Relaxed crystal structures

MgAg (Pm-3m), relaxed in r2SCAN:
{"group": "Pm-3m", "cell": {"a": 3.304}, "sites": [["Mg", "1a", 0, 0, 0], ["Ag", "1b", 0.5, 0.5, 0.5]]}

Mg3Ag2 (P4132), relaxed in r2SCAN:
{"group": "P4_132", "cell": {"a": 7.288}, "sites": [["Ag", "8c", 0.0589, 0.0589, 0.0589], ["Mg", "12d", 0.125, 0.2012, 0.4512]]}

Mg2Ag (Imma), relaxed in r2SCAN:
{"group": "Imma", "cell": {"a": 3.406, "b": 9.497, "c": 14.393}, "sites": [["Ag", "4a", 0, 0, 0], ["Ag", "4e", 0, 0.25, 0.1712], ["Mg", "4e", 0, 0.25, 0.4894], ["Mg", "4e", 0, 0.25, 0.836], ["Mg", "8h", 0, 0.0143, 0.3406]]}

Mg4Ag3 (P63/m), relaxed in r2SCAN:
{"group": "P6_3/m", "cell": {"a": 7.95, "c": 4.807}, "sites": [["Ag", "6h", 0.4717, 0.0908, 0.25], ["Mg", "6h", 0.2155, 0.245, 0.25], ["Mg", "2c", "1/3", "2/3", 0.25]]}

Mg5Ag8 (I4/m), relaxed in r2SCAN:
{"group": "I4/m", "cell": {"a": 10.506, "c": 4.249}, "sites": [["Mg", "2a", 0, 0, 0], ["Mg", "8h", 0.0913, 0.3736, 0], ["Ag", "8h", 0.1453, 0.7667, 0], ["Ag", "8h", 0.3097, 0.5449, 0]]}

Mg2Ag3 (P42/m), relaxed in r2SCAN:
{"group": "P4_2/m", "cell": {"a": 9.572, "c": 3.93}, "sites": [["Mg", "4j", 0.1638, 0.0542, 0], ["Mg", "4j", 0.4618, 0.1603, 0], ["Ag", "4j", 0.0481, 0.3517, 0], ["Ag", "4j", 0.752, 0.2533, 0], ["Ag", "4j", 0.3536, 0.4452, 0]]}

Mg2Ag3 (C2/m), relaxed in r2SCAN:
{"group": "C2/m", "cell": {"a": 15.245, "b": 3.973, "c": 12.109, "beta": 101.58}, "sites": [["Mg", "4i", 0.0019, 0, 0.1327], ["Mg", "4i", 0.0062, 0, 0.3785], ["Mg", "4i", 0.2034, 0, 0.6746], ["Mg", "4i", 0.3869, 0, 0.9727], ["Ag", "4i", 0.197, 0, 0.9219], ["Ag", "4i", 0.2022, 0, 0.1765], ["Ag", "4i", 0.2007, 0, 0.4264], ["Ag", "4i", 0.402, 0, 0.2287], ["Ag", "4i", 0.4001, 0, 0.4716], ["Ag", "4i", 0.399, 0, 0.7247]]}

Mg7Ag13 (P2/m), relaxed in r2SCAN:
{"group": "P2/m", "cell": {"a": 8.373, "b": 4.1, "c": 10.609, "beta": 101.1}, "sites": [["Mg", "2n", 0.8855, 0.5, 0.1127], ["Mg", "2m", 0.1615, 0, 0.1083], ["Mg", "2m", 0.4645, 0, 0.3097], ["Mg", "1f", 0, 0.5, 0.5], ["Ag", "2m", 0.648, 0, 0.1004], ["Ag", "2n", 0.4023, 0.5, 0.1022], ["Ag", "2m", 0.9488, 0, 0.301], ["Ag", "2n", 0.2021, 0.5, 0.2993], ["Ag", "2n", 0.7003, 0.5, 0.3063], ["Ag", "2m", 0.246, 0, 0.4952], ["Ag", "1h", 0.5, 0.5, 0.5]]}

Mg7Ag13 (Imm2), relaxed in r2SCAN:
{"group": "Imm2", "cell": {"a": 3.151, "b": 9.464, "c": 24.122}, "sites": [["Mg", "2a", 0, 0, 0.996], ["Ag", "2a", 0, 0, 0.2072], ["Mg", "2a", 0, 0, 0.4048], ["Ag", "2a", 0, 0, 0.6035], ["Ag", "2a", 0, 0, 0.8001], ["Ag", "2b", 0, 0.5, 0.0016], ["Ag", "2b", 0, 0.5, 0.2017], ["Ag", "2b", 0, 0.5, 0.399], ["Mg", "2b", 0, 0.5, 0.611], ["Ag", "2b", 0, 0.5, 0.806], ["Ag", "4d", 0, 0.2488, 0.1258], ["Ag", "4d", 0, 0.2499, 0.3255], ["Mg", "4d", 0, 0.2338, 0.5257], ["Mg", "4d", 0, 0.2502, 0.7253], ["Ag", "4d", 0, 0.2485, 0.9261]]}

Mg2Ag3 (P2/m), relaxed in r2SCAN:
{"group": "P2/m", "cell": {"a": 6.73, "b": 3.983, "c": 13.43, "beta": 89.9}, "sites": [["Ag", "1d", 0.5, 0, 0], ["Mg", "2n", 0.2225, 0.5, 0.0551], ["Mg", "2m", 0.8887, 0, 0.1136], ["Ag", "2n", 0.6025, 0.5, 0.1515], ["Ag", "2m", 0.297, 0, 0.1999], ["Ag", "2n", 0.0003, 0.5, 0.2521], ["Ag", "2m", 0.6938, 0, 0.3033], ["Mg", "2n", 0.3921, 0.5, 0.3447], ["Ag", "2m", 0.1004, 0, 0.4018], ["Mg", "2n", 0.8002, 0.5, 0.4459], ["Ag", "1g", 0.5, 0, 0.5]]}
